Relaxed structures from a DFT study of Si on W's site at the 1/2⟨111⟩ screw dislocation in W (Im-3m)

They can include metastable forms and reference structures, such as a clean host or a free molecule. Learned potentials proposed many of the starting structures, and made any amorphous part.

The defect in the dipole's cell (SiW692), relaxed in PBEsol with the first 510 atoms held:
693
Lattice="27.0911 -24.573 1.3645 27.0911 24.573 -1.3645 0 0 8.1959" pbc="T T T"
W 27.739 21.22 -1.048
W 14.846 12.286 -0.56
W 38.057 12.286 -0.622
W 18.725 10.058 -0.394
W 34.188 10.056 -0.444
W 18.725 14.513 -0.394
W 34.188 14.516 -0.444
W 18.73 5.598 -0.292
W 22.596 7.825 -0.271
W 30.321 7.82 -0.297
W 26.46 10.053 -0.285
W 22.595 12.285 -0.315
W 30.324 12.285 -0.341
W 26.46 14.517 -0.285
W 22.596 16.746 -0.27
W 30.321 16.75 -0.297
W 30.312 3.35 -0.165
W 26.457 5.587 -0.202
W 26.457 18.983 -0.201
W 30.312 21.222 -0.164
W 18.73 1.13 -0.056
W 9.648 3.382 -0.082
W 22.593 3.359 -0.137
W 44.512 5.593 -0.102
W 26.447 1.117 -0.048
W 26.448 23.455 -0.047
W 40.648 3.377 0.072
W 9.663 7.834 0.073
W 18.719 -3.354 0.215
W 34.16 -3.37 0.227
W 14.889 -1.138 0.218
W 38.027 -1.144 0.23
W 40.638 7.83 0.151
W 47.11 -3.366 0.29
W 13.558 5.616 0.33
W 13.552 10.061 0.293
W 4.501 -1.111 0.377
W 43.255 -1.134 0.372
W 50.966 -1.122 0.412
W 36.764 5.599 0.416
W 36.767 10.057 0.356
W 36.767 14.515 0.355
W 14.84 -5.6 0.491
W 8.349 1.134 0.536
W 47.103 1.11 0.531
W 17.436 7.83 0.506
W 32.897 7.823 0.546
W 17.432 12.285 0.46
W 32.9 12.285 0.502
W 32.897 16.749 0.546
W 38.052 -10.062 0.614
W 38.046 -5.617 0.577
W 21.306 10.056 0.584
W 29.036 10.053 0.603
W 25.172 12.285 0.616
W 21.306 14.514 0.584
W 29.035 14.518 0.603
W 13.577 1.143 0.677
W 36.715 1.137 0.689
W 17.444 3.369 0.681
W 32.885 3.353 0.693
W 21.307 5.595 0.679
W 29.031 5.586 0.688
W 25.172 7.822 0.658
W 25.172 16.748 0.659
W 21.307 18.976 0.68
W 29.031 18.985 0.689
W 10.966 -7.831 0.756
W 41.941 -7.835 0.835
W 10.956 -3.378 0.835
W 25.167 3.355 0.781
W 43.236 3.365 0.773
W 25.166 21.217 0.783
W 21.302 1.125 0.865
W 29.02 1.113 0.852
W 8.365 5.604 0.854
W 43.219 7.826 0.924
W 7.092 -5.594 1.009
W 41.956 -3.383 0.989
W 17.446 -1.116 1.026
W 25.157 -1.118 0.955
W 32.874 -1.131 0.963
W 45.821 -5.601 1.074
W 39.346 1.143 1.141
W 12.257 3.415 1.137
W 39.347 5.603 1.138
W 12.257 7.837 1.137
W 39.348 10.059 1.138
W 49.684 -3.36 1.23
W 7.067 -1.116 1.246
W 17.422 -5.593 1.263
W 36.739 -3.383 1.285
W 45.821 -1.131 1.311
W 16.141 10.059 1.327
W 35.477 12.286 1.317
W 16.141 14.512 1.328
W 36.754 -7.834 1.438
W 13.556 -3.378 1.437
W 3.211 1.126 1.408
W 49.675 1.114 1.422
W 16.149 5.603 1.419
W 35.477 7.826 1.351
W 35.476 16.746 1.351
W 13.547 -12.287 1.528
W 13.547 -7.831 1.515
W 35.459 3.365 1.501
W 20.017 7.828 1.501
W 23.884 10.054 1.53
W 31.611 10.053 1.461
W 20.015 12.285 1.454
W 27.748 12.285 1.518
W 23.884 14.516 1.531
W 31.611 14.518 1.461
W 20.017 16.743 1.502
W 10.935 1.141 1.594
W 41.98 1.137 1.584
W 7.069 3.37 1.591
W 45.81 3.354 1.582
W 23.882 5.591 1.617
W 31.605 5.588 1.551
W 27.747 7.82 1.56
W 27.747 16.75 1.561
W 23.882 18.98 1.618
W 31.605 18.983 1.552
W 40.643 -10.062 1.658
W 40.648 -5.617 1.696
W 16.163 1.133 1.737
W 31.592 1.111 1.744
W 20.019 3.365 1.655
W 27.739 3.351 1.683
W 27.739 21.22 1.684
W 9.673 -5.6 1.781
W 23.876 1.121 1.778
W 27.728 -23.452 1.859
W 44.527 -7.831 1.871
W 20.012 -1.111 1.896
W 27.729 -1.121 1.861
W 35.441 -1.134 1.903
W 10.956 5.617 1.943
W 41.931 5.599 1.859
W 41.928 10.058 1.919
W 44.535 -3.37 2.048
W 40.669 -1.142 2.046
W 5.793 -3.355 2.058
W 16.145 -3.365 2.138
W 9.624 -1.138 2.056
W 38.057 7.83 2.124
W 38.057 12.286 2.11
W 35.455 -5.603 2.22
W 1.929 -1.114 2.218
W 48.393 -1.127 2.232
W 38.048 3.378 2.202
W 14.85 7.834 2.201
W 14.846 12.286 2.172
W 16.128 -7.826 2.288
W 5.783 1.13 2.329
W 52.247 1.117 2.321
W 18.725 10.058 2.338
W 34.188 10.056 2.288
W 18.725 14.513 2.338
W 34.188 14.516 2.288
W 44.537 1.116 2.394
W 14.865 3.382 2.354
W 18.73 5.598 2.44
W 34.182 5.592 2.377
W 30.321 7.82 2.435
W 26.46 10.053 2.447
W 22.595 12.285 2.417
W 30.324 12.285 2.391
W 26.46 14.517 2.447
W 30.321 16.75 2.435
W 39.348 -12.287 2.501
W 12.256 -10.059 2.502
W 39.347 -7.838 2.502
W 12.257 -5.603 2.502
W 39.347 -3.416 2.502
W 12.258 -1.144 2.499
W 26.457 5.587 2.53
W 22.596 7.825 2.461
W 22.596 16.746 2.462
W 26.457 18.983 2.531
W 34.158 1.115 2.613
W 9.648 3.382 2.65
W 22.593 3.359 2.595
W 30.312 3.35 2.567
W 44.512 5.593 2.63
W 30.312 21.222 2.568
W 18.73 1.13 2.676
W 26.447 1.117 2.684
W 26.448 23.455 2.685
W 43.239 -5.604 2.786
W 22.584 -1.114 2.787
W 30.302 -1.126 2.774
W 40.648 3.377 2.804
W 9.663 7.834 2.805
W 8.368 -3.366 2.867
W 18.719 -3.354 2.947
W 40.638 7.83 2.883
W 34.16 -3.37 2.959
W 47.11 -3.366 3.022
W 14.889 -1.138 2.95
W 38.027 -1.144 2.962
W 13.552 10.061 3.025
W 4.501 -1.111 3.109
W 43.255 -1.134 3.104
W 50.966 -1.122 3.144
W 13.558 5.616 3.062
W 36.764 5.599 3.148
W 36.767 10.057 3.088
W 36.767 14.515 3.087
W 14.84 -5.6 3.223
W 17.436 7.83 3.238
W 17.432 12.285 3.192
W 32.9 12.285 3.234
W 38.052 -14.512 3.345
W 14.837 -10.058 3.283
W 38.052 -10.062 3.346
W 38.046 -5.617 3.309
W 8.349 1.134 3.268
W 47.103 1.11 3.263
W 32.897 7.823 3.278
W 21.306 10.056 3.316
W 29.036 10.053 3.335
W 25.172 12.285 3.348
W 21.306 14.514 3.316
W 29.035 14.518 3.335
W 32.897 16.749 3.278
W 13.577 1.143 3.409
W 36.715 1.138 3.421
W 17.444 3.369 3.413
W 32.885 3.353 3.425
W 21.307 5.595 3.411
W 29.031 5.586 3.42
W 25.172 7.822 3.39
W 25.172 16.748 3.391
W 21.307 18.976 3.412
W 29.031 18.985 3.421
W 10.966 -7.831 3.488
W 25.167 3.355 3.513
W 43.236 3.365 3.505
W 25.166 21.217 3.515
W 41.941 -7.835 3.567
W 10.956 -3.378 3.567
W 21.302 1.125 3.597
W 29.02 1.113 3.584
W 8.365 5.604 3.586
W 7.092 -5.594 3.741
W 41.956 -3.383 3.721
W 25.157 -1.118 3.687
W 32.874 -1.131 3.695
W 43.219 7.826 3.656
W 45.821 -5.601 3.806
W 17.446 -1.116 3.758
W 39.346 1.143 3.873
W 12.257 3.415 3.869
W 39.347 5.603 3.87
W 12.257 7.837 3.869
W 39.348 10.059 3.87
W 17.422 -5.593 3.995
W 36.739 -3.383 4.017
W 49.684 -3.36 3.962
W 7.067 -1.116 3.978
W 45.821 -1.131 4.042
W 35.477 12.286 4.049
W 3.211 1.126 4.14
W 35.477 7.826 4.083
W 16.141 10.059 4.059
W 16.141 14.512 4.06
W 35.476 16.746 4.083
W 13.547 -7.831 4.247
W 36.754 -7.834 4.17
W 13.556 -3.378 4.169
W 49.675 1.114 4.154
W 35.459 3.365 4.233
W 16.149 5.603 4.151
W 20.017 7.828 4.233
W 31.611 10.053 4.193
W 20.015 12.285 4.186
W 31.611 14.518 4.193
W 20.017 16.743 4.234
W 13.547 -12.287 4.26
W 10.935 1.141 4.326
W 41.98 1.137 4.316
W 7.069 3.37 4.323
W 45.811 3.354 4.314
W 23.882 5.591 4.349
W 31.605 5.588 4.283
W 27.747 7.82 4.292
W 23.884 10.054 4.262
W 27.748 12.285 4.25
W 23.884 14.516 4.263
W 27.747 16.75 4.293
W 31.605 18.983 4.283
W 40.643 -10.062 4.39
W 40.648 -5.617 4.428
W 20.019 3.365 4.387
W 27.739 3.351 4.415
W 23.882 18.98 4.35
W 27.739 21.22 4.416
W 9.673 -5.6 4.513
W 16.163 1.133 4.469
W 23.876 1.121 4.51
W 31.592 1.111 4.475
W 27.728 -23.452 4.591
W 44.527 -7.831 4.603
W 20.012 -1.111 4.628
W 27.729 -1.121 4.593
W 35.441 -1.134 4.635
W 41.931 5.599 4.591
W 10.956 5.617 4.675
W 41.928 10.058 4.651
W 5.793 -3.355 4.79
W 44.535 -3.37 4.78
W 9.624 -1.138 4.788
W 40.669 -1.142 4.778
W 38.057 12.286 4.842
W 16.145 -3.365 4.87
W 38.048 3.378 4.934
W 14.85 7.834 4.933
W 38.057 7.83 4.856
W 14.846 12.286 4.904
W 16.128 -7.827 5.02
W 35.455 -5.603 4.952
W 1.929 -1.114 4.95
W 48.393 -1.127 4.964
W 34.188 10.056 5.02
W 34.188 14.516 5.02
W 5.783 1.13 5.061
W 44.537 1.116 5.126
W 52.247 1.117 5.053
W 14.865 3.382 5.086
W 34.182 5.592 5.109
W 18.725 10.058 5.07
W 22.595 12.285 5.149
W 30.324 12.285 5.123
W 18.725 14.513 5.07
W 39.348 -12.287 5.233
W 12.256 -10.059 5.234
W 39.347 -7.838 5.234
W 12.257 -5.603 5.234
W 39.347 -3.416 5.234
W 12.258 -1.144 5.231
W 18.73 5.598 5.172
W 22.596 7.825 5.193
W 30.321 7.82 5.167
W 26.46 10.053 5.179
W 26.46 14.517 5.179
W 22.596 16.746 5.194
W 30.321 16.75 5.167
W 34.158 1.115 5.345
W 22.593 3.359 5.327
W 30.312 3.35 5.299
W 26.457 5.587 5.262
W 26.457 18.983 5.263
W 30.312 21.222 5.3
W 18.73 1.13 5.408
W 26.447 1.117 5.416
W 9.648 3.382 5.382
W 44.512 5.593 5.362
W 26.448 23.455 5.417
W 43.239 -5.604 5.518
W 22.584 -1.114 5.519
W 30.302 -1.126 5.506
W 40.648 3.377 5.536
W 9.663 7.834 5.537
W 8.368 -3.366 5.599
W 40.638 7.83 5.615
W 18.719 -3.354 5.679
W 34.16 -3.37 5.691
W 14.889 -1.138 5.682
W 38.027 -1.144 5.694
W 47.11 -3.366 5.754
W 4.501 -1.111 5.841
W 43.255 -1.134 5.836
W 13.558 5.616 5.794
W 13.552 10.061 5.757
W 36.767 10.057 5.819
W 36.767 14.515 5.819
W 50.966 -1.122 5.876
W 36.764 5.599 5.88
W 17.432 12.285 5.924
W 14.837 -10.058 6.015
W 14.84 -5.6 5.955
W 38.046 -5.617 6.041
W 8.349 1.134 6
W 47.103 1.11 5.995
W 17.436 7.83 5.97
W 32.897 7.823 6.01
W 21.306 10.056 6.048
W 32.9 12.285 5.966
W 21.306 14.514 6.048
W 32.897 16.749 6.01
W 38.052 -14.512 6.077
W 38.052 -10.062 6.078
W 13.577 1.143 6.141
W 17.444 3.369 6.145
W 21.307 5.595 6.143
W 25.172 7.822 6.122
W 29.036 10.053 6.067
W 25.172 12.285 6.08
W 29.035 14.518 6.067
W 25.172 16.748 6.123
W 21.307 18.976 6.144
W 10.966 -7.831 6.22
W 36.715 1.138 6.153
W 25.167 3.355 6.245
W 32.885 3.353 6.157
W 43.236 3.365 6.237
W 29.031 5.586 6.152
W 29.031 18.985 6.153
W 25.166 21.217 6.247
W 41.941 -7.835 6.299
W 10.956 -3.378 6.299
W 21.302 1.125 6.329
W 29.02 1.113 6.316
W 8.365 5.604 6.318
W 25.157 -1.118 6.419
W 32.874 -1.131 6.427
W 43.219 7.826 6.388
W 7.092 -5.594 6.473
W 45.821 -5.601 6.538
W 41.956 -3.383 6.453
W 17.446 -1.116 6.49
W 39.346 1.143 6.604
W 12.257 3.415 6.601
W 39.347 5.603 6.602
W 12.257 7.837 6.601
W 39.348 10.059 6.602
W 17.422 -5.593 6.727
W 36.739 -3.383 6.749
W 49.684 -3.36 6.693
W 7.067 -1.116 6.71
W 45.821 -1.131 6.774
W 35.477 7.826 6.815
W 16.141 10.059 6.791
W 35.477 12.286 6.781
W 16.141 14.512 6.792
W 35.476 16.746 6.815
W 36.754 -7.834 6.902
W 13.556 -3.378 6.901
W 3.211 1.126 6.872
W 49.675 1.114 6.886
W 16.149 5.603 6.883
W 31.611 10.053 6.925
W 20.015 12.285 6.918
W 31.611 14.518 6.926
W 13.547 -12.287 6.992
W 13.547 -7.831 6.979
W 41.98 1.137 7.048
W 35.459 3.365 6.965
W 45.81 3.354 7.046
W 31.605 5.588 7.015
W 20.017 7.828 6.965
W 27.747 7.82 7.024
W 23.884 10.054 6.994
W 27.748 12.285 6.982
W 23.884 14.516 6.995
W 20.017 16.743 6.966
W 27.747 16.75 7.025
W 31.605 18.983 7.016
W 40.643 -10.062 7.122
W 10.935 1.141 7.058
W 7.069 3.37 7.055
W 20.019 3.365 7.119
W 27.739 3.351 7.147
W 23.882 5.591 7.081
W 23.882 18.98 7.082
W 9.673 -5.6 7.245
W 40.648 -5.617 7.16
W 16.163 1.133 7.201
W 23.876 1.121 7.242
W 31.592 1.111 7.208
W 27.728 -23.452 7.323
W 44.527 -7.831 7.335
W 27.729 -1.121 7.325
W 41.931 5.599 7.323
W 20.012 -1.111 7.36
W 35.441 -1.134 7.367
W 10.956 5.617 7.407
W 41.928 10.058 7.383
W 5.793 -3.355 7.522
W 44.535 -3.37 7.512
W 9.624 -1.138 7.52
W 40.669 -1.142 7.51
W 16.145 -3.365 7.602
W 38.057 7.83 7.588
W 35.455 -5.603 7.684
W 1.929 -1.114 7.682
W 48.393 -1.127 7.696
W 38.048 3.378 7.666
W 14.85 7.834 7.665
W 16.128 -7.827 7.752
W 5.783 1.13 7.793
W 52.247 1.117 7.785
W 14.865 3.382 7.819
W 34.182 5.592 7.841
W 44.537 1.116 7.858
W 39.348 -12.287 7.966
W 12.256 -10.059 7.966
W 39.347 -7.838 7.966
W 12.257 -5.603 7.966
W 39.347 -3.416 7.966
W 12.258 -1.144 7.963
W 34.158 1.115 8.077
W 43.239 -5.604 8.25
W 30.302 -1.126 8.238
W 8.368 -3.366 8.331
W 22.584 -1.114 8.251
W 14.837 -10.058 8.748
W 38.052 -14.512 8.809
W 4.494 3.365 0.618
W 47.091 5.59 0.724
W 29.011 -3.361 1.044
W 25.148 -18.981 1.108
W 25.147 -5.591 1.109
W 21.293 -3.352 1.072
W 32.873 -18.972 1.198
W 21.285 -16.749 1.204
W 29.004 -16.739 1.179
W 25.153 -14.5 1.2
W 21.289 -12.286 1.248
W 28.985 -12.286 1.234
W 25.154 -10.072 1.2
W 21.285 -7.823 1.204
W 29.004 -7.833 1.179
W 32.873 -5.6 1.199
W 32.876 -14.513 1.301
W 32.876 -10.06 1.301
W 17.417 -14.516 1.35
W 17.418 -10.057 1.35
W 36.757 -12.287 1.468
W 23.866 -21.219 1.955
W 27.721 -18.976 2.021
W 27.721 -5.596 2.022
W 23.865 -3.354 1.956
W 31.585 -3.365 1.984
W 23.859 -16.749 2.076
W 31.583 -16.741 2.137
W 27.719 -14.517 2.105
W 23.858 -12.286 2.118
W 27.719 -10.055 2.105
W 23.859 -7.823 2.077
W 31.583 -7.831 2.138
W 20 -5.59 2.088
W 19.998 -14.516 2.177
W 31.587 -12.286 2.183
W 19.998 -10.056 2.177
W 35.462 -14.512 2.312
W 16.127 -12.286 2.322
W 35.462 -10.061 2.312
W 48.383 3.351 2.438
W 26.437 -21.216 2.856
W 26.438 -3.357 2.858
W 22.575 -18.982 2.952
W 30.294 -18.972 2.958
W 26.433 -16.743 2.98
W 22.574 -14.515 3.035
Si 26.438 -12.285 3.023
W 22.574 -10.057 3.035
W 26.433 -7.828 2.981
W 22.575 -5.591 2.953
W 30.294 -5.6 2.959
W 18.709 -16.749 3.093
W 34.167 -16.742 3.133
W 30.293 -14.512 3.055
W 18.709 -12.286 3.134
W 30.293 -10.06 3.055
W 18.708 -7.824 3.093
W 34.167 -7.831 3.133
W 34.167 -12.286 3.18
W 4.493 3.366 3.349
W 47.091 5.59 3.455
W 29.011 -21.212 3.774
W 25.148 -18.979 3.84
W 25.147 -5.593 3.841
W 21.292 -3.351 3.804
W 29.01 -3.361 3.776
W 32.872 -18.972 3.929
W 21.287 -16.748 3.936
W 29.007 -16.744 3.911
W 25.145 -14.516 3.925
W 25.145 -10.055 3.926
W 21.287 -7.824 3.936
W 29.008 -7.828 3.912
W 32.872 -5.6 3.931
W 32.875 -14.512 4.033
W 21.283 -12.286 3.982
W 29.01 -12.286 3.959
W 32.875 -10.06 4.033
W 17.418 -14.516 4.082
W 17.418 -10.057 4.082
W 36.759 -12.287 4.199
W 23.866 -21.22 4.687
W 23.865 -3.353 4.688
W 31.584 -3.367 4.715
W 27.721 -18.977 4.753
W 23.862 -16.743 4.809
W 27.708 -14.498 4.831
W 23.876 -12.286 4.843
W 27.709 -10.074 4.831
W 23.862 -7.829 4.81
W 20 -5.589 4.82
W 27.721 -5.595 4.754
W 31.584 -16.742 4.869
W 19.995 -14.517 4.909
W 31.581 -12.286 4.916
W 19.996 -10.055 4.909
W 31.584 -7.83 4.87
W 35.462 -14.512 5.043
W 35.463 -10.061 5.044
W 16.129 -12.286 5.053
W 48.384 3.352 5.17
W 26.437 -21.215 5.589
W 26.437 -3.358 5.59
W 22.574 -18.985 5.683
W 30.295 -18.974 5.691
W 26.434 -16.747 5.713
W 26.434 -7.825 5.714
W 22.574 -5.588 5.684
W 30.295 -5.598 5.692
W 18.709 -16.749 5.825
W 22.57 -14.517 5.769
W 30.296 -14.515 5.788
W 26.432 -12.286 5.766
W 22.57 -10.055 5.769
W 30.296 -10.056 5.789
W 18.709 -7.824 5.825
W 34.166 -16.741 5.865
W 18.707 -12.286 5.868
W 34.17 -12.286 5.912
W 34.166 -7.832 5.866
W 4.493 3.367 6.082
W 47.09 5.59 6.188
W 29.01 -21.213 6.506
W 21.293 -3.352 6.536
W 29.01 -3.36 6.507
W 25.146 -18.979 6.57
W 29.002 -16.736 6.638
W 29.003 -7.836 6.639
W 25.146 -5.593 6.571
W 32.874 -18.973 6.661
W 21.288 -16.749 6.666
W 25.144 -14.516 6.653
W 21.292 -12.286 6.708
W 29.008 -12.286 6.685
W 25.144 -10.056 6.653
W 21.288 -7.823 6.667
W 32.874 -5.599 6.662
W 17.416 -14.517 6.814
W 32.874 -14.51 6.763
W 17.417 -10.056 6.813
W 32.874 -10.062 6.763
W 36.757 -12.287 6.931
W 23.866 -21.221 7.42
W 23.866 -3.352 7.421
W 31.584 -3.367 7.448
W 27.722 -18.975 7.487
W 23.863 -16.741 7.545
W 23.863 -7.831 7.546
W 27.723 -5.597 7.488
W 31.582 -16.742 7.603
W 19.997 -14.515 7.642
W 27.719 -14.516 7.575
W 23.857 -12.286 7.587
W 19.998 -10.057 7.643
W 27.719 -10.056 7.575
W 31.582 -7.83 7.604
W 19.999 -5.589 7.553
W 31.577 -12.286 7.652
W 35.463 -14.513 7.776
W 16.128 -12.286 7.786
W 35.463 -10.06 7.776
W 48.384 3.352 7.903
W 26.438 -21.215 8.32
W 26.438 -3.358 8.321
W 22.574 -18.983 8.415
W 30.296 -18.976 8.422
W 26.431 -16.747 8.442
W 26.431 -7.824 8.443
W 22.575 -5.589 8.415
W 30.296 -5.597 8.422
W 22.571 -14.518 8.498
W 30.296 -14.513 8.518
W 26.431 -12.286 8.476
W 22.57 -10.053 8.498
W 30.296 -10.059 8.518
W 18.709 -16.748 8.557
W 34.166 -16.741 8.596
W 18.706 -12.286 8.6
W 34.169 -12.286 8.643
W 18.709 -7.825 8.557
W 34.166 -7.832 8.597
W 29.011 -21.212 9.238

The defect in the perfect supercell (SiW215), relaxed in PBEsol with the first 36 atoms held:
216
Lattice="20.6059 0 -0.9107 11.5908 20.0759 0 0 0 8.1959" pbc="T T T"
W 7.727 8.923 0
W 11.591 11.153 0
W 23.182 13.384 0
W 19.318 15.615 0
W 10.303 8.923 0.911
W 6.439 11.153 0.911
W 18.03 13.384 0.911
W 21.894 15.615 0.911
W 9.015 6.692 1.821
W 9.015 11.153 1.821
W 20.606 13.384 1.821
W 20.606 17.845 1.821
W 7.727 8.923 2.732
W 11.591 11.153 2.732
W 23.182 13.384 2.732
W 19.318 15.615 2.732
W 10.303 8.923 3.643
W 6.439 11.153 3.643
W 18.03 13.384 3.643
W 21.894 15.615 3.643
W 9.015 6.692 4.553
W 9.015 11.153 4.553
W 20.606 13.384 4.553
W 20.606 17.845 4.553
W 7.727 8.923 5.464
W 11.591 11.153 5.464
W 23.182 13.384 5.464
W 19.318 15.615 5.464
W 10.303 8.923 6.375
W 6.439 11.153 6.375
W 18.03 13.384 6.375
W 21.894 15.615 6.375
W 9.015 6.692 7.285
W 9.015 11.153 7.285
W 20.606 13.384 7.285
W 20.606 17.845 7.285
W 24.466 6.689 -0.911
W 7.726 0.001 0.001
W 15.458 0.005 0.001
W 3.861 2.231 -0.003
W 11.597 2.231 -0.002
Si 19.317 2.231 0
W 7.726 4.46 0
W 15.459 4.459 0
W 23.177 4.458 -0.001
W 11.592 6.691 0
W 19.318 6.685 -0.001
W 15.457 8.919 0.001
W 23.179 8.919 -0.002
W 19.318 11.151 0
W 7.727 13.386 0
W 15.454 13.383 0
W 11.589 15.619 0.001
W 27.047 15.619 0.002
W 15.45 17.848 0
W 23.183 17.847 0
W 30.909 17.853 0
W 2.57 0.003 0.91
W 10.304 0.001 0.91
W 18.029 0.003 0.915
W 6.433 2.23 0.913
W 14.168 2.231 0.913
W 21.892 2.231 0.913
W 10.304 4.461 0.91
W 18.03 4.463 0.913
W 6.438 6.69 0.911
W 14.17 6.69 0.91
W 21.892 6.69 0.91
W 18.031 8.919 0.91
W 14.166 11.155 0.911
W 21.894 11.152 0.91
W 10.303 13.386 0.91
W 25.758 13.384 0.911
W 14.163 15.619 0.909
W 29.621 15.62 0.911
W 18.029 17.846 0.91
W 25.761 17.849 0.911
W 5.147 0.002 1.822
W 12.881 0.002 1.821
W 20.595 0.019 1.811
W 9.017 2.231 1.82
W 16.763 2.232 1.812
W 20.596 4.443 1.811
W 5.147 4.46 1.821
W 12.881 4.46 1.821
W 16.747 6.685 1.82
W 5.15 8.921 1.821
W 12.88 8.923 1.822
W 20.606 8.919 1.82
W 16.742 11.152 1.822
W 24.469 11.153 1.821
W 12.878 13.385 1.821
W 16.741 15.615 1.821
W 24.47 15.616 1.822
W 12.877 17.847 1.823
W 28.336 17.854 1.821
W 7.727 0.001 2.732
W 15.454 0.003 2.734
W 3.854 2.231 2.73
W 11.592 2.231 2.732
W 19.316 2.23 2.742
W 7.727 4.46 2.732
W 15.455 4.46 2.733
W 23.179 4.462 2.732
W 3.862 6.689 2.731
W 11.592 6.691 2.732
W 19.319 6.691 2.732
W 15.455 8.922 2.733
W 23.18 8.92 2.731
W 19.318 11.151 2.732
W 7.727 13.385 2.732
W 15.454 13.386 2.731
W 11.59 15.619 2.732
W 27.046 15.616 2.734
W 15.452 17.847 2.732
W 23.184 17.847 2.733
W 30.909 17.848 2.734
W 2.572 0 3.643
W 10.303 0 3.642
W 18.03 0.002 3.642
W 6.439 2.23 3.643
W 14.177 2.231 3.641
W 10.303 4.462 3.642
W 18.031 4.46 3.64
W 6.438 6.69 3.643
W 14.172 6.691 3.641
W 21.889 6.682 3.637
W 18.03 8.917 3.641
W 14.167 11.153 3.643
W 21.894 11.153 3.642
W 10.302 13.387 3.643
W 25.758 13.386 3.643
W 14.164 15.617 3.642
W 29.62 15.62 3.641
W 18.028 17.847 3.643
W 25.762 17.848 3.642
W 5.147 0.004 4.552
W 12.883 0.004 4.555
W 20.604 0.002 4.556
W 1.286 2.23 4.55
W 9.015 2.231 4.553
W 16.744 2.232 4.556
W 5.147 4.457 4.552
W 12.883 4.458 4.554
W 20.606 4.46 4.553
W 16.748 6.682 4.556
W 24.465 6.69 4.554
W 5.151 8.922 4.552
W 12.878 8.922 4.554
W 20.607 8.918 4.555
W 16.743 11.154 4.554
W 24.469 11.152 4.553
W 12.878 13.384 4.553
W 16.742 15.615 4.552
W 24.47 15.616 4.555
W 12.872 17.856 4.55
W 28.338 17.856 4.558
W 7.727 0 5.465
W 15.457 0 5.464
W 3.853 2.231 5.465
W 11.591 2.231 5.463
W 19.32 2.233 5.453
W 7.727 4.461 5.464
W 15.457 4.462 5.464
W 11.592 6.691 5.464
W 19.318 6.69 5.462
W 15.456 8.921 5.465
W 23.181 8.921 5.462
W 19.319 11.151 5.463
W 7.727 13.384 5.465
W 15.454 13.385 5.463
W 11.59 15.621 5.465
W 27.047 15.618 5.465
W 15.449 17.847 5.465
W 23.183 17.848 5.464
W 30.907 17.848 5.464
W 2.574 0.003 6.373
W 10.303 0.002 6.374
W 18.04 0.02 6.385
W 6.437 2.23 6.374
W 14.176 2.232 6.376
W 21.872 2.23 6.384
W 18.041 4.444 6.384
W 2.576 4.459 6.372
W 10.303 4.461 6.374
W 6.437 6.691 6.374
W 14.168 6.691 6.375
W 21.89 6.684 6.375
W 18.031 8.919 6.375
W 14.167 11.152 6.375
W 21.894 11.152 6.374
W 10.303 13.386 6.375
W 25.757 13.384 6.375
W 14.166 15.616 6.373
W 29.621 15.618 6.376
W 18.028 17.846 6.374
W 25.759 17.849 6.376
W 5.148 0.002 7.285
W 12.883 0.002 7.285
W 9.013 2.231 7.286
W 16.744 2.231 7.283
W 5.149 4.46 7.285
W 12.883 4.46 7.285
W 20.606 4.461 7.28
W 16.743 6.691 7.284
W 5.151 8.921 7.285
W 12.88 8.922 7.286
W 20.606 8.918 7.285
W 16.742 11.153 7.285
W 24.469 11.153 7.285
W 12.878 13.386 7.285
W 16.741 15.615 7.285
W 24.471 15.616 7.286
W 28.334 17.849 7.285
W 12.873 17.853 7.286
W -0.001 0 8.193
